Relaxed point defects in Si2BAs (I-42d)

Each is one defect in a periodic cell, named by the atoms that it adds and removes. Nearby atoms may have rearranged, and its site needn't be the most stable one. Unless it was free, the lattice is the bulk crystal's, which may come from another functional.

One interstitial O atom (As12B12OSi24, charge -2), loosely relaxed in r2SCAN:
49
Lattice="2.5426 -7.6278 -5.0219 2.5426 7.6278 -5.0219 7.6278 -2.5426 5.0219" pbc="T T T"
As 7.605 -0.048 -7.497
B 5.052 2.523 -7.497
B 5.085 -2.573 -7.393
Si 3.77 1.516 -6.266
Si 3.796 -3.516 -6.224
Si 6.342 -1.623 -6.195
B 2.55 -7.597 -5.007
As 5.069 -5.117 -4.984
B 7.626 -2.553 -4.972
As 5.079 -0.016 -4.996
As 10.147 -0.035 -4.996
B 7.592 2.499 -4.996
As 5.135 5.059 -4.991
Si 11.863 -4.008 -3.894
Si 3.313 3.891 -3.878
Si 3.477 -6.374 -3.723
Si 6.658 -3.835 -3.742
Si 3.488 -1.282 -3.743
Si 8.579 -1.295 -3.692
Si 6.64 1.256 -3.7
B 7.587 -5.113 -2.465
As 5.075 -2.565 -2.488
As 10.187 -2.601 -2.542
B 2.54 -0.023 -2.483
B 7.624 0 -2.477
As 5.025 2.549 -2.537
B 7.616 5.046 -2.478
Si 6.285 4.096 -1.251
Si 8.889 -9.241 -1.225
Si 6.323 -6.079 -1.218
Si 3.802 -4.155 -1.227
Si 8.893 -4.128 -1.248
Si 1.281 -0.988 -1.236
Si 6.356 -0.958 -1.234
Si 3.816 0.954 -1.243
Si 8.907 0.998 -1.175
B 10.144 -5.104 0.027
As 7.594 -2.572 0.02
B 10.131 -0.152 0.011
B 5.058 -0.03 0.027
As 7.463 2.521 0.017
O 10.036 2.397 0.104
Si 9.184 -6.379 1.267
Si 6.011 -3.844 1.256
Si 4.136 -1.307 1.277
Si 9.194 -1.331 1.282
Si 5.973 1.246 1.288
As 7.611 -5.094 2.473
As 7.601 -0.016 2.53

One interstitial O atom (As12B12OSi24), loosely relaxed in r2SCAN:
49
Lattice="2.5426 -7.6278 -5.0219 2.5426 7.6278 -5.0219 7.6278 -2.5426 5.0219" pbc="T T T"
B 5.077 0.015 -10.009
B 5.076 -2.526 -7.51
As 7.623 0.02 -7.509
Si 6.329 -1.555 -6.252
Si 3.832 1.577 -6.261
Si 3.826 -3.495 -6.241
As 5.106 -5.083 -4.987
B 2.554 -2.538 -4.99
B 7.577 -2.493 -5.005
As 5.03 0.005 -5.031
As 5.092 5.053 -4.938
B 2.687 2.382 -4.78
Si 8.562 -1.231 -3.775
Si 6.583 1.307 -3.843
Si 3.501 -6.338 -3.741
Si 6.689 -3.805 -3.737
Si 11.744 -3.797 -3.744
Si 3.52 -1.3 -3.706
Si 3.58 3.787 -3.62
B 7.495 0.024 -2.627
B 2.544 -5.065 -2.498
B 7.656 -5.08 -2.483
As 5.117 -2.541 -2.469
As 10.14 -2.51 -2.496
B 2.591 -0.13 -2.351
As 5.125 2.536 -2.42
Si 8.542 1.24 -1.519
Si 8.912 -9.188 -1.239
Si 6.36 -6.022 -1.24
Si 3.81 -4.107 -1.238
Si 8.912 -4.11 -1.218
Si 6.372 -0.924 -1.234
Si 3.845 0.937 -1.176
Si 6.31 4.227 -1.228
Si 1.267 -1.008 -1.142
O 9.122 0.453 -0.25
As 7.629 -7.609 0.01
B 5.083 -5.055 0.001
As 7.674 -2.498 0.03
As 7.525 2.693 0.004
B 5.12 0.009 0.052
Si 6.041 -3.754 1.247
Si 9.214 -6.354 1.27
Si 4.139 -1.248 1.283
Si 6.079 1.282 1.287
Si 9.315 -1.425 1.454
As 7.631 -5.039 2.494
B 5.083 -2.511 2.532
As 7.685 -0.005 2.531

One interstitial O atom (As12B12OSi24, charge -1, atomic moments summing to 0.6 μB), loosely relaxed in r2SCAN:
49
Lattice="2.5426 -7.6278 -5.0219 2.5426 7.6278 -5.0219 7.6278 -2.5426 5.0219" pbc="T T T"
As 7.608 -0.043 -7.495
B 5.053 2.526 -7.494
B 5.083 -2.564 -7.369
Si 3.78 1.515 -6.277
Si 3.798 -3.529 -6.22
Si 6.35 -1.611 -6.195
B 2.551 -7.596 -5
As 5.074 -5.119 -4.974
B 7.628 -2.555 -4.967
As 5.075 -0.012 -4.984
As 10.149 -0.036 -4.999
B 7.593 2.505 -4.993
As 5.135 5.057 -4.984
Si 11.872 -4.011 -3.91
Si 3.314 3.891 -3.892
Si 3.479 -6.371 -3.723
Si 6.66 -3.833 -3.743
Si 3.489 -1.288 -3.746
Si 8.58 -1.291 -3.71
Si 6.642 1.26 -3.717
B 7.586 -5.111 -2.461
As 5.075 -2.567 -2.485
As 10.18 -2.601 -2.53
B 2.539 -0.027 -2.479
B 7.618 -0.002 -2.472
As 5.028 2.553 -2.515
B 7.619 5.051 -2.474
Si 6.289 4.108 -1.256
Si 8.895 -9.237 -1.233
Si 6.324 -6.077 -1.22
Si 3.802 -4.155 -1.233
Si 8.893 -4.135 -1.248
Si 1.278 -0.992 -1.244
Si 6.351 -0.963 -1.238
Si 3.81 0.952 -1.245
Si 8.893 0.992 -1.189
B 10.14 -5.106 0.033
As 7.59 -2.575 0.017
B 10.13 -0.156 0.012
B 5.058 -0.029 0.033
As 7.461 2.523 0.025
O 10.034 2.394 0.107
Si 9.184 -6.384 1.265
Si 6.013 -3.841 1.256
Si 4.135 -1.305 1.277
Si 9.19 -1.339 1.273
Si 5.972 1.248 1.284
As 7.605 -5.1 2.475
As 7.607 -0.014 2.525
